Computed properties of SrCaSbI (Pmmm)

This crystal was built from SrCaPI (Pmm2; itself a randomly generated crystal) by replacing P by Sb.

Method
The DFT code relaxed the cell in PBEsol, with the DFT code's soft PAW datasets, plane waves to 420 eV, Gaussian smearing of 0.02 eV. A copy was also relaxed with the machine-learned potential PET-OMAD-S.

Computing times, on virtual CPUs of a shared Intel Xeon (Granite Rapids) server
Method | k-points | One run
PBEsol | 6×6×4 | 12 s on 1 CPU
r2SCAN+D3(BJ)-ATM | 6×6×4 | 29 s on 1 CPU
HSE06+D3(BJ)+SOC | 4×4×2 | 21 min on 2 CPUs
PET-OMAD-S | n/a | under 1 s on 1 CPU
One run is the wall time to compute the 4-atom cell from scratch, at fixed geometry with those k-points, plus any analysis of its bands, orbitals and charges, which differs between methods.

An atom moved by 0.8 Å as the cell relaxed, so its bonds may not be those that it was built with. The cell's proportions changed by 113% as it relaxed. The relaxed crystal lies within 0.1 Å of the higher symmetry P4/mmm. In a test of crystals so near a higher symmetry, about one in twenty had stopped over 1 meV per atom short of its minimum. The formation energy's elemental references include the I2 molecule.

Structure
The crystal is orthorhombic (Pmmm). Its primitive cell in fractional coordinates:
a, b, c = 6.33, 4.632, 4.697 Å; α, β, γ = 90°, 90°, 90°
Sb 0 0.5 0.8091
Ca 0.5 0.5 0.8091
Sr 0 0 0.309
I 0.5 0 0.309

Sr has 2 I at 3.16 and 4 Sb at 3.30 Å; Ca has 4 I at 3.30 and 2 Sb at 3.16 Å.

Properties
Formation energy (eV/atom): PBEsol gives −1.296, PET-OMAD-S gives −1.286
Volume per atom (Å³): PBEsol gives 34.42, PET-OMAD-S gives 34.52
Bulk modulus (GPa): PBEsol gives 31, PET-OMAD-S gives 32
Highest TO phonon at Γ (cm⁻¹): PBEsol gives 166, PET-OMAD-S gives 164

It has no band gap in PBEsol.

Stability
At 0 K, PBEsol finds no imaginary vibration at the zone centre.